Relaxed structures from a DFT study of Ti substituting for Al at the Σ5 (310)[001] symmetric tilt grain boundary in L12 Al3Sc

They can include metastable forms and reference structures, such as a clean host or a free molecule. Learned potentials proposed many of the starting structures, and made any amorphous part.

A slab (Al131Sc44Ti), relaxed in r2SCAN with the first 24 atoms held:
176
Lattice="8.1732 0 0 4.0866 12.923 0 0 0 42.1" pbc="T T F"
Al 3.065 2.261 19.645
Al 7.152 2.261 19.645
Al 3.065 8.894 19.55
Al 7.152 8.894 19.55
Sc 5.108 10.706 20.662
Sc 9.195 10.706 20.662
Al 7.152 12.741 20.888
Al 11.238 12.741 20.888
Sc 5.108 3.992 20.997
Sc 9.195 3.992 20.997
Al 3.065 6.126 21.046
Al 7.152 6.126 21.046
Al 3.065 8.679 22.084
Al 7.152 8.679 22.084
Al 3.065 2.187 22.296
Al 7.152 2.187 22.296
Al 5.108 6.667 22.637
Al 9.195 6.667 22.637
Al 1.022 0.276 22.675
Al 5.108 0.276 22.675
Al 3.065 4.716 23.289
Al 7.152 4.716 23.289
Sc 7.152 11.261 23.374
Sc 11.238 11.261 23.374
Al 5.15 6.844 6.465
Al 9.153 6.843 6.466
Sc 7.151 9.042 6.637
Sc 3.067 8.961 6.664
Al 5.036 4.389 7.498
Al 9.268 4.389 7.499
Al 5.108 10.847 7.576
Al 9.197 10.848 7.574
Al 11.24 12.467 8.049
Al 3.067 6.27 8.13
Al 7.152 6.316 8.122
Al 7.153 12.501 8.065
Sc 0.972 1.609 8.563
Sc 5.161 1.61 8.558
Al 5.102 8.283 8.774
Al 9.2 8.284 8.774
Ti 3.067 3.663 9.246
Al 7.151 3.665 9.282
Al 7.153 10.051 9.416
Al 11.24 10.056 9.421
Sc 5.139 5.667 10.139
Sc 9.166 5.667 10.139
Al 5.121 11.999 10.063
Al 9.184 11.998 10.063
Al 7.153 1.034 10.619
Al 3.067 1.078 10.561
Al 3.067 7.543 10.735
Al 7.153 7.555 10.747
Al 1.078 2.985 11.238
Al 5.057 2.983 11.238
Sc 5.108 9.433 11.468
Sc 9.198 9.433 11.469
Al 3.065 4.867 11.958
Al 7.153 4.88 12.011
Al 7.153 11.396 11.984
Al 11.239 11.385 12
Sc 1.017 0.39 12.61
Sc 5.115 0.389 12.61
Al 5.102 6.848 12.714
Al 9.205 6.847 12.713
Al 3.066 2.332 13.227
Al 7.153 2.339 13.239
Al 3.065 8.8 13.369
Al 7.152 8.799 13.365
Sc 5.111 4.257 13.964
Sc 9.194 4.257 13.964
Al 5.11 10.745 13.977
Al 9.197 10.745 13.977
Al 3.066 6.2 14.614
Al 7.153 6.201 14.623
Al 7.152 12.678 14.573
Al 11.239 12.673 14.577
Al 1.019 1.685 15.21
Al 5.111 1.686 15.209
Sc 5.11 8.146 15.294
Sc 9.196 8.146 15.293
Al 3.066 3.63 15.892
Al 7.152 3.633 15.899
Al 7.153 10.094 15.929
Al 11.239 10.096 15.925
Sc 5.11 12.045 16.534
Sc 9.195 12.046 16.533
Al 5.111 5.567 16.608
Al 9.193 5.567 16.609
Al 3.064 1.035 17.149
Al 7.151 1.036 17.149
Al 3.065 7.461 17.229
Al 7.152 7.458 17.229
Sc 1.024 2.968 17.765
Sc 5.107 2.968 17.765
Al 5.108 9.496 17.877
Al 9.197 9.496 17.877
Al 7.152 11.415 18.508
Al 11.239 11.415 18.509
Al 3.066 4.868 18.621
Al 7.152 4.867 18.62
Al 1.023 0.455 19.178
Al 5.108 0.454 19.177
Sc 5.108 6.912 19.229
Sc 9.196 6.912 19.23
Al 1.021 2.923 23.929
Al 5.107 2.923 23.929
Al 5.109 9.308 23.864
Al 9.196 9.308 23.865
Sc 3.065 7.354 24.644
Sc 7.152 7.354 24.644
Al 3.064 0.915 24.686
Al 7.151 0.915 24.686
Al 5.108 5.43 25.287
Al 9.195 5.43 25.287
Al 5.109 11.904 25.281
Al 9.196 11.904 25.281
Al 7.152 9.946 25.919
Al 11.239 9.946 25.919
Sc 3.063 3.516 25.958
Sc 7.15 3.516 25.957
Al 1.021 1.565 26.587
Al 5.107 1.565 26.586
Al 5.109 8.012 26.576
Al 9.195 8.013 26.576
Al 3.064 6.079 27.248
Al 7.15 6.079 27.248
Sc 7.152 12.541 27.221
Sc 11.239 12.541 27.221
Al 5.107 4.146 27.903
Al 9.194 4.146 27.903
Al 5.108 10.597 27.869
Al 9.195 10.597 27.869
Al 3.064 2.208 28.544
Al 7.151 2.208 28.544
Sc 3.065 8.655 28.533
Sc 7.152 8.655 28.533
Al 1.022 0.277 29.169
Al 5.109 0.277 29.169
Al 5.108 6.727 29.18
Al 9.195 6.727 29.18
Al 7.152 11.25 29.813
Al 11.239 11.25 29.812
Sc 3.065 4.791 29.866
Sc 7.151 4.791 29.866
Al 1.022 2.85 30.499
Al 5.109 2.85 30.499
Al 5.108 9.301 30.47
Al 9.195 9.301 30.47
Sc 3.065 0.907 31.114
Sc 7.152 0.908 31.114
Al 3.065 7.376 31.181
Al 7.151 7.376 31.181
Al 5.109 11.907 31.743
Al 9.196 11.907 31.744
Al 5.109 5.422 31.834
Al 9.195 5.422 31.834
Sc 7.152 9.974 32.37
Sc 11.239 9.974 32.37
Al 3.064 3.472 32.478
Al 7.151 3.472 32.478
Al 1.022 1.52 33.117
Al 5.109 1.52 33.117
Al 5.107 8.034 33.09
Al 9.194 8.034 33.09
Sc 3.065 6.076 33.779
Sc 7.151 6.076 33.779
Al 7.152 12.477 33.857
Al 11.239 12.477 33.857
Al 5.108 4.102 34.297
Al 9.195 4.102 34.297
Al 5.111 10.725 34.255
Al 9.197 10.725 34.255
Sc 3.065 2.188 35.085
Sc 7.151 2.188 35.085
Al 1.02 0.213 35.593
Al 5.107 0.213 35.593

A slab (Al131Sc44Ti), relaxed in r2SCAN with the first 24 atoms held:
176
Lattice="8.1732 0 0 4.0866 12.923 0 0 0 42.1" pbc="T T F"
Al 3.065 2.261 19.645
Al 7.152 2.261 19.645
Al 3.065 8.894 19.55
Al 7.152 8.894 19.55
Sc 5.108 10.706 20.662
Sc 9.195 10.706 20.662
Al 7.152 12.741 20.888
Al 11.238 12.741 20.888
Sc 5.108 3.992 20.997
Sc 9.195 3.992 20.997
Al 3.065 6.126 21.046
Al 7.152 6.126 21.046
Al 3.065 8.679 22.084
Al 7.152 8.679 22.084
Al 3.065 2.187 22.296
Al 7.152 2.187 22.296
Al 5.108 6.667 22.637
Al 9.195 6.667 22.637
Al 1.022 0.276 22.675
Al 5.108 0.276 22.675
Al 3.065 4.716 23.289
Al 7.152 4.716 23.289
Sc 7.152 11.261 23.374
Sc 11.238 11.261 23.374
Al 5.108 6.751 6.493
Al 9.195 6.751 6.494
Sc 3.064 8.953 6.645
Sc 7.151 8.953 6.645
Al 5.105 4.302 7.475
Al 9.191 4.302 7.475
Al 5.11 10.807 7.56
Al 9.197 10.809 7.558
Al 7.152 12.478 8.047
Al 11.239 12.478 8.047
Al 3.066 6.317 8.168
Al 7.153 6.317 8.168
Sc 1.024 1.639 8.606
Sc 5.111 1.639 8.606
Al 5.105 8.258 8.774
Al 9.192 8.258 8.774
Al 3.063 3.64 9.276
Al 7.15 3.64 9.276
Al 7.153 10.037 9.411
Al 11.239 10.037 9.411
Al 5.109 11.982 10.046
Al 9.196 11.982 10.046
Sc 5.109 5.612 10.134
Sc 9.195 5.612 10.133
Al 3.066 1.013 10.599
Al 7.152 1.013 10.599
Al 3.066 7.52 10.751
Al 7.153 7.52 10.751
Al 1.024 2.969 11.284
Al 5.111 2.969 11.284
Sc 5.109 9.421 11.467
Sc 9.196 9.421 11.467
Al 3.066 4.886 12.008
Al 7.153 4.886 12.008
Al 7.153 11.375 11.991
Al 11.239 11.375 11.991
Sc 1.023 0.383 12.595
Sc 5.11 0.383 12.595
Al 5.11 6.839 12.706
Al 9.196 6.839 12.706
Al 3.066 2.325 13.254
Al 7.153 2.325 13.254
Al 3.065 8.787 13.363
Al 7.151 8.787 13.363
Sc 5.11 4.253 13.964
Sc 9.196 4.253 13.964
Al 5.11 10.739 13.974
Al 9.197 10.739 13.974
Al 3.066 6.197 14.622
Al 7.153 6.197 14.622
Al 7.153 12.671 14.57
Al 11.24 12.671 14.57
Al 1.023 1.681 15.208
Al 5.109 1.681 15.208
Sc 5.109 8.146 15.29
Sc 9.196 8.146 15.29
Al 3.066 3.628 15.897
Al 7.153 3.628 15.897
Al 7.153 10.089 15.928
Al 11.239 10.089 15.928
Sc 5.109 12.041 16.53
Sc 9.196 12.041 16.53
Al 5.109 5.565 16.607
Al 9.195 5.565 16.607
Al 3.065 1.032 17.149
Al 7.152 1.032 17.149
Al 3.065 7.46 17.227
Al 7.152 7.46 17.227
Sc 1.022 2.965 17.763
Sc 5.109 2.965 17.763
Al 5.109 9.494 17.877
Al 9.196 9.494 17.877
Al 7.153 11.413 18.507
Al 11.239 11.413 18.507
Al 3.066 4.865 18.62
Al 7.153 4.865 18.62
Al 1.022 0.453 19.176
Al 5.109 0.453 19.176
Sc 5.109 6.909 19.226
Sc 9.195 6.909 19.226
Al 1.021 2.922 23.931
Al 5.107 2.923 23.93
Al 5.109 9.309 23.863
Al 9.196 9.309 23.863
Sc 3.065 7.356 24.644
Sc 7.151 7.355 24.642
Al 3.064 0.915 24.69
Al 7.15 0.916 24.687
Al 5.108 5.431 25.288
Al 9.194 5.431 25.288
Al 5.11 11.903 25.285
Al 9.194 11.902 25.285
Al 7.151 9.947 25.92
Al 11.239 9.948 25.92
Sc 3.064 3.517 25.961
Sc 7.15 3.515 25.958
Al 1.02 1.562 26.591
Al 5.107 1.562 26.592
Al 5.109 8.016 26.577
Al 9.194 8.016 26.577
Al 3.064 6.082 27.247
Al 7.152 6.083 27.245
Sc 7.152 12.538 27.234
Sc 11.238 12.541 27.221
Al 5.107 4.147 27.902
Al 9.194 4.148 27.901
Al 5.106 10.598 27.87
Al 9.195 10.598 27.87
Al 3.064 2.206 28.546
Al 7.15 2.209 28.54
Sc 3.065 8.657 28.534
Sc 7.151 8.663 28.534
Al 1.022 0.269 29.182
Al 5.108 0.27 29.183
Al 5.109 6.73 29.181
Al 9.194 6.73 29.18
Al 7.152 11.252 29.832
Al 11.238 11.25 29.826
Sc 3.065 4.787 29.86
Sc 7.152 4.794 29.853
Al 1.026 2.852 30.504
Al 5.106 2.852 30.504
Al 5.114 9.309 30.483
Al 9.188 9.309 30.481
Sc 3.065 0.909 31.115
Sc 7.152 0.925 31.099
Al 3.066 7.366 31.17
Al 7.151 7.372 31.176
Al 5.112 5.429 31.82
Al 9.192 5.429 31.82
Al 5.073 11.93 31.816
Al 9.231 11.931 31.816
Sc 11.238 9.93 32.395
Sc 7.152 9.967 32.389
Al 3.065 3.471 32.465
Al 7.151 3.479 32.466
Al 0.985 1.511 33.131
Al 5.145 1.512 33.131
Al 5.128 8.011 33.071
Al 9.174 8.012 33.071
Sc 3.065 6.075 33.763
Sc 7.151 6.059 33.776
Al 7.152 12.499 33.824
Ti 11.239 12.499 33.901
Al 5.094 4.106 34.282
Al 9.209 4.105 34.282
Al 5.061 10.731 34.27
Al 9.244 10.731 34.27
Sc 3.066 2.241 35.099
Sc 7.151 2.268 35.13
Al 1.02 0.255 35.544
Al 5.109 0.255 35.545

A slab (Al131Sc44Ti, net moment 2 μB), relaxed in r2SCAN with the first 24 atoms held:
176
Lattice="8.1732 0 0 4.0866 12.923 0 0 0 42.1" pbc="T T F"
Al 3.065 2.261 19.645
Al 7.152 2.261 19.645
Al 3.065 8.894 19.55
Al 7.152 8.894 19.55
Sc 5.108 10.706 20.662
Sc 9.195 10.706 20.662
Al 7.152 12.741 20.888
Al 11.238 12.741 20.888
Sc 5.108 3.992 20.997
Sc 9.195 3.992 20.997
Al 3.065 6.126 21.046
Al 7.152 6.126 21.046
Al 3.065 8.679 22.084
Al 7.152 8.679 22.084
Al 3.065 2.187 22.296
Al 7.152 2.187 22.296
Al 5.108 6.667 22.637
Al 9.195 6.667 22.637
Al 1.022 0.276 22.675
Al 5.108 0.276 22.675
Al 3.065 4.716 23.289
Al 7.152 4.716 23.289
Sc 7.152 11.261 23.374
Sc 11.238 11.261 23.374
Al 5.107 6.701 6.475
Al 9.198 6.661 6.495
Sc 3.063 8.883 6.635
Sc 7.154 8.877 6.635
Al 9.195 4.244 7.48
Al 5.108 4.276 7.488
Al 5.113 10.79 7.584
Ti 9.192 10.747 7.731
Al 7.169 12.51 8.113
Al 11.223 12.505 8.11
Al 3.081 6.276 8.166
Al 7.139 6.275 8.164
Sc 1.022 1.621 8.626
Sc 5.111 1.628 8.648
Al 9.196 8.231 8.746
Al 5.106 8.211 8.767
Al 3.057 3.624 9.299
Al 7.16 3.625 9.295
Al 7.157 10.037 9.404
Al 11.236 10.037 9.402
Sc 5.11 5.577 10.149
Sc 9.196 5.62 10.124
Al 5.108 11.995 10.053
Al 9.197 12.007 10.084
Al 3.061 1.031 10.629
Al 7.158 1.029 10.63
Al 3.074 7.515 10.734
Al 7.147 7.516 10.736
Al 1.024 2.969 11.293
Al 5.11 2.967 11.307
Sc 5.11 9.428 11.431
Sc 9.197 9.43 11.426
Al 3.06 4.889 12.011
Al 7.159 4.889 12.011
Al 7.149 11.373 12.008
Al 11.243 11.372 12.008
Sc 1.023 0.389 12.629
Sc 5.11 0.381 12.611
Al 5.11 6.847 12.701
Al 9.197 6.845 12.698
Al 3.065 2.326 13.265
Al 7.154 2.326 13.266
Al 3.066 8.788 13.352
Al 7.152 8.789 13.352
Sc 5.11 4.261 13.965
Sc 9.196 4.254 13.965
Al 5.11 10.73 13.969
Al 9.197 10.73 13.976
Al 3.066 6.2 14.62
Al 7.153 6.2 14.62
Al 7.155 12.665 14.577
Al 11.237 12.666 14.577
Al 1.023 1.682 15.217
Al 5.109 1.679 15.213
Sc 5.109 8.145 15.291
Sc 9.196 8.142 15.29
Al 3.066 3.631 15.899
Al 7.153 3.631 15.899
Al 7.154 10.085 15.928
Al 11.238 10.085 15.928
Sc 5.109 12.038 16.525
Sc 9.196 12.039 16.535
Al 5.109 5.566 16.605
Al 9.196 5.566 16.606
Al 3.065 1.031 17.154
Al 7.152 1.031 17.154
Al 3.065 7.46 17.227
Al 7.152 7.46 17.227
Sc 1.022 2.966 17.765
Sc 5.109 2.967 17.764
Al 5.109 9.493 17.876
Al 9.196 9.492 17.877
Al 7.152 11.411 18.508
Al 11.24 11.411 18.508
Al 3.066 4.865 18.621
Al 7.152 4.865 18.622
Al 1.022 0.452 19.177
Al 5.109 0.453 19.178
Sc 5.108 6.908 19.225
Sc 9.195 6.909 19.225
Al 1.021 2.923 23.929
Al 5.107 2.923 23.929
Al 5.109 9.308 23.863
Al 9.196 9.308 23.863
Sc 3.065 7.354 24.644
Sc 7.151 7.354 24.644
Al 3.065 0.916 24.686
Al 7.15 0.916 24.686
Al 5.108 5.429 25.287
Al 9.194 5.429 25.287
Al 5.109 11.904 25.281
Al 9.196 11.904 25.281
Al 7.152 9.945 25.919
Al 11.239 9.945 25.919
Sc 3.063 3.516 25.958
Sc 7.15 3.516 25.958
Al 1.02 1.565 26.587
Al 5.107 1.565 26.587
Al 5.108 8.012 26.575
Al 9.195 8.012 26.576
Al 3.063 6.079 27.248
Al 7.15 6.079 27.248
Sc 7.152 12.541 27.221
Sc 11.239 12.541 27.221
Al 5.107 4.146 27.904
Al 9.193 4.146 27.903
Al 5.108 10.597 27.869
Al 9.194 10.597 27.869
Al 3.064 2.208 28.544
Al 7.15 2.208 28.544
Sc 3.065 8.654 28.533
Sc 7.151 8.654 28.533
Al 1.022 0.277 29.169
Al 5.108 0.277 29.169
Al 5.108 6.727 29.18
Al 9.194 6.727 29.181
Al 7.152 11.25 29.813
Al 11.238 11.25 29.813
Sc 3.064 4.791 29.867
Sc 7.151 4.791 29.867
Al 1.022 2.849 30.499
Al 5.108 2.849 30.499
Al 5.108 9.301 30.47
Al 9.194 9.301 30.47
Sc 3.065 0.907 31.114
Sc 7.151 0.907 31.114
Al 3.064 7.376 31.181
Al 7.151 7.376 31.181
Al 5.109 11.906 31.744
Al 9.195 11.906 31.744
Al 5.108 5.422 31.834
Al 9.195 5.422 31.834
Sc 7.152 9.973 32.369
Sc 11.239 9.973 32.369
Al 3.064 3.471 32.478
Al 7.151 3.471 32.478
Al 1.022 1.52 33.117
Al 5.108 1.52 33.117
Al 5.107 8.034 33.09
Al 9.193 8.034 33.09
Sc 3.064 6.075 33.779
Sc 7.151 6.075 33.779
Al 7.151 12.476 33.857
Al 11.238 12.476 33.857
Al 5.108 4.102 34.297
Al 9.194 4.102 34.297
Al 5.11 10.725 34.255
Al 9.197 10.725 34.255
Sc 3.064 2.188 35.085
Sc 7.151 2.188 35.085
Al 1.019 0.212 35.593
Al 5.106 0.212 35.593

A slab (Al131Sc44Ti, net moment 1.8 μB), relaxed in r2SCAN with the first 24 atoms held:
176
Lattice="8.1732 0 0 4.0866 12.923 0 0 0 42.1" pbc="T T F"
Al 3.065 2.261 19.645
Al 7.152 2.261 19.645
Al 3.065 8.894 19.55
Al 7.152 8.894 19.55
Sc 5.108 10.706 20.662
Sc 9.195 10.706 20.662
Al 7.152 12.741 20.888
Al 11.238 12.741 20.888
Sc 5.108 3.992 20.997
Sc 9.195 3.992 20.997
Al 3.065 6.126 21.046
Al 7.152 6.126 21.046
Al 3.065 8.679 22.084
Al 7.152 8.679 22.084
Al 3.065 2.187 22.296
Al 7.152 2.187 22.296
Al 5.108 6.667 22.637
Al 9.195 6.667 22.637
Al 1.022 0.276 22.675
Al 5.108 0.276 22.675
Al 3.065 4.716 23.289
Al 7.152 4.716 23.289
Sc 7.152 11.261 23.374
Sc 11.238 11.261 23.374
Al 5.107 6.706 6.507
Al 9.198 6.654 6.45
Sc 3.104 8.91 6.676
Sc 7.112 8.909 6.674
Al 9.193 4.266 7.439
Al 5.108 4.279 7.498
Al 5.11 10.781 7.614
Al 9.197 10.857 7.625
Al 7.111 12.503 8.062
Al 11.281 12.503 8.062
Al 3.051 6.299 8.172
Al 7.167 6.304 8.171
Sc 1.022 1.638 8.637
Sc 5.11 1.614 8.613
Ti 9.197 8.272 8.687
Al 5.106 8.214 8.805
Al 3.068 3.628 9.281
Al 7.147 3.628 9.28
Al 7.16 10.032 9.414
Al 11.233 10.033 9.413
Sc 5.109 5.589 10.147
Sc 9.195 5.581 10.131
Al 5.108 11.978 10.066
Al 9.195 11.99 10.071
Al 3.065 1.017 10.613
Al 7.152 1.018 10.616
Al 3.032 7.53 10.699
Al 7.188 7.532 10.7
Al 1.022 2.966 11.289
Al 5.111 2.964 11.291
Sc 5.109 9.414 11.475
Sc 9.197 9.434 11.464
Al 3.066 4.896 12.01
Al 7.153 4.895 12.01
Al 7.145 11.374 11.993
Al 11.248 11.374 11.993
Sc 1.023 0.385 12.602
Sc 5.109 0.383 12.601
Al 5.11 6.839 12.7
Al 9.196 6.84 12.704
Al 3.066 2.326 13.258
Al 7.152 2.326 13.258
Al 3.067 8.779 13.352
Al 7.151 8.778 13.352
Sc 5.109 4.26 13.961
Sc 9.196 4.253 13.964
Al 5.11 10.737 13.975
Al 9.197 10.738 13.978
Al 3.067 6.194 14.626
Al 7.153 6.195 14.626
Al 7.154 12.671 14.573
Al 11.237 12.672 14.574
Al 1.022 1.681 15.211
Al 5.109 1.682 15.211
Sc 5.11 8.144 15.285
Sc 9.196 8.145 15.291
Al 3.067 3.629 15.897
Al 7.151 3.629 15.897
Al 7.154 10.088 15.927
Al 11.238 10.088 15.927
Sc 5.109 12.041 16.527
Sc 9.195 12.041 16.532
Al 5.108 5.565 16.607
Al 9.196 5.565 16.607
Al 3.065 1.032 17.149
Al 7.151 1.032 17.149
Al 3.066 7.46 17.225
Al 7.151 7.46 17.226
Sc 1.022 2.965 17.763
Sc 5.109 2.965 17.765
Al 5.109 9.493 17.875
Al 9.195 9.494 17.876
Al 7.153 11.412 18.506
Al 11.239 11.412 18.506
Al 3.066 4.864 18.621
Al 7.152 4.864 18.622
Al 1.022 0.452 19.176
Al 5.109 0.453 19.176
Sc 5.109 6.91 19.228
Sc 9.195 6.91 19.225
Al 1.021 2.922 23.929
Al 5.107 2.922 23.93
Al 5.109 9.308 23.863
Al 9.196 9.308 23.864
Sc 3.065 7.353 24.644
Sc 7.151 7.353 24.644
Al 3.064 0.915 24.686
Al 7.15 0.915 24.686
Al 5.107 5.429 25.287
Al 9.194 5.429 25.287
Al 5.109 11.903 25.281
Al 9.196 11.903 25.281
Al 7.152 9.945 25.919
Al 11.238 9.945 25.919
Sc 3.063 3.515 25.959
Sc 7.15 3.515 25.959
Al 1.02 1.564 26.587
Al 5.107 1.564 26.587
Al 5.108 8.012 26.576
Al 9.195 8.012 26.576
Al 3.063 6.079 27.248
Al 7.15 6.079 27.248
Sc 7.152 12.541 27.221
Sc 11.239 12.541 27.221
Al 5.107 4.146 27.904
Al 9.193 4.146 27.904
Al 5.108 10.597 27.869
Al 9.194 10.597 27.869
Al 3.064 2.208 28.545
Al 7.15 2.208 28.545
Sc 3.065 8.654 28.533
Sc 7.151 8.654 28.533
Al 1.022 0.276 29.17
Al 5.109 0.276 29.17
Al 5.108 6.727 29.181
Al 9.194 6.727 29.181
Al 7.152 11.25 29.813
Al 11.239 11.25 29.813
Sc 3.064 4.79 29.867
Sc 7.151 4.79 29.867
Al 1.022 2.849 30.499
Al 5.108 2.849 30.499
Al 5.108 9.301 30.47
Al 9.194 9.301 30.47
Sc 3.065 0.907 31.115
Sc 7.152 0.907 31.115
Al 3.064 7.376 31.182
Al 7.151 7.376 31.182
Al 5.109 11.906 31.744
Al 9.195 11.906 31.744
Al 5.108 5.421 31.835
Al 9.195 5.421 31.834
Sc 7.152 9.973 32.37
Sc 11.239 9.973 32.37
Al 3.064 3.471 32.479
Al 7.151 3.471 32.479
Al 1.022 1.52 33.118
Al 5.108 1.52 33.118
Al 5.107 8.034 33.09
Al 9.194 8.034 33.09
Sc 3.064 6.075 33.779
Sc 7.151 6.075 33.779
Al 7.151 12.476 33.857
Al 11.238 12.476 33.857
Al 5.108 4.102 34.297
Al 9.194 4.102 34.297
Al 5.11 10.725 34.255
Al 9.197 10.725 34.255
Sc 3.064 2.188 35.085
Sc 7.151 2.188 35.085
Al 1.02 0.212 35.593
Al 5.106 0.212 35.593
